Relaxed structures: Im-3m Fe(110) on Pm-3m YZn(110)

6 cells of Fe(110) on 2 of YZn(110), with [1-1-1] along [1-10]; the film is strained by +1.6% and +1.6% in the plane and −1.8% along its normal. The learned potential PET-MAD placed the film on the substrate, for up to three pairs of terminations. DFT then relaxed up to 6 Å on each side of the interface, with the rest of the substrate held and the rest of the film rigid, and the same atoms of each slab alone.

The interface (Fe36Y10Zn10), relaxed in r2SCAN+rVV10:
56
Lattice="0 5.0246 0 -7.1059 0 0 0 0 35.84" pbc="T T F"
Y -3.556 5.019 6.734
Y -0.003 5.019 6.734
Zn -5.332 2.506 6.789
Zn -1.779 2.506 6.789
Y -7.102 2.509 9.23
Y -3.549 2.509 9.23
Zn -5.326 5.024 9.18
Zn -1.773 5.024 9.18
Y -3.553 0 11.721
Y 0 0 11.721
Zn -5.329 2.512 11.721
Zn -1.776 2.512 11.721
Zn -5.337 0.01 14.204
Zn -1.763 5.013 14.211
Y -7.096 2.512 14.289
Y -3.55 2.518 14.289
Y -7.101 0.006 16.732
Y -3.556 0.014 16.729
Zn -5.217 2.467 16.881
Zn -1.881 2.581 16.85
Fe -3.495 2.614 18.977
Fe -5.814 0.969 19.116
Fe -1.111 1.717 19.123
Fe -5.88 3.495 19.127
Fe -1.181 4.24 19.145
Fe -3.492 0.114 19.347
Fe -7.044 0.098 21.115
Fe -4.667 1.789 21.115
Fe -7.048 2.609 21.126
Fe -2.324 3.432 21.119
Fe -2.286 0.941 21.168
Fe -4.699 4.28 21.165
Fe -3.493 0.098 23.135
Fe -5.866 0.936 23.117
Fe -1.121 1.778 23.128
Fe -3.494 2.61 23.126
Fe -5.864 3.443 23.126
Fe -1.119 4.286 23.119
Fe -7.046 0.099 25.106
Fe -2.309 0.936 25.106
Fe -4.677 1.773 25.106
Fe -7.046 2.611 25.106
Fe -2.309 3.448 25.106
Fe -4.677 4.286 25.106
Fe -3.493 0.099 27.089
Fe -5.862 0.936 27.089
Fe -1.124 1.773 27.089
Fe -3.493 2.611 27.089
Fe -5.862 3.448 27.089
Fe -1.124 4.286 27.089
Fe -7.046 0.099 29.072
Fe -2.309 0.936 29.072
Fe -4.677 1.773 29.072
Fe -7.046 2.611 29.072
Fe -2.309 3.448 29.072
Fe -4.677 4.286 29.072

The strained slab of Im-3m Fe(110) alone (Fe36), relaxed in r2SCAN+rVV10:
36
Lattice="0 5.0246 0 -7.1059 0 0 0 0 23.04" pbc="T T F"
Fe -3.485 0.102 6.575
Fe -5.853 0.939 6.575
Fe -1.116 1.777 6.575
Fe -3.485 2.614 6.575
Fe -5.853 3.452 6.575
Fe -1.116 4.289 6.575
Fe -7.038 0.102 8.534
Fe -2.3 0.939 8.534
Fe -4.669 1.777 8.534
Fe -7.038 2.614 8.534
Fe -2.3 3.452 8.534
Fe -4.669 4.289 8.534
Fe -3.485 0.102 10.527
Fe -5.853 0.939 10.527
Fe -1.116 1.777 10.527
Fe -3.485 2.614 10.527
Fe -5.853 3.452 10.527
Fe -1.116 4.289 10.527
Fe -7.038 0.102 12.511
Fe -2.3 0.939 12.511
Fe -4.669 1.777 12.511
Fe -7.038 2.614 12.511
Fe -2.3 3.452 12.511
Fe -4.669 4.289 12.511
Fe -3.485 0.102 14.495
Fe -5.853 0.939 14.495
Fe -1.116 1.777 14.495
Fe -3.485 2.614 14.495
Fe -5.853 3.452 14.495
Fe -1.116 4.289 14.495
Fe -7.038 0.102 16.477
Fe -2.3 0.939 16.477
Fe -4.669 1.777 16.477
Fe -7.038 2.614 16.477
Fe -2.3 3.452 16.477
Fe -4.669 4.289 16.477
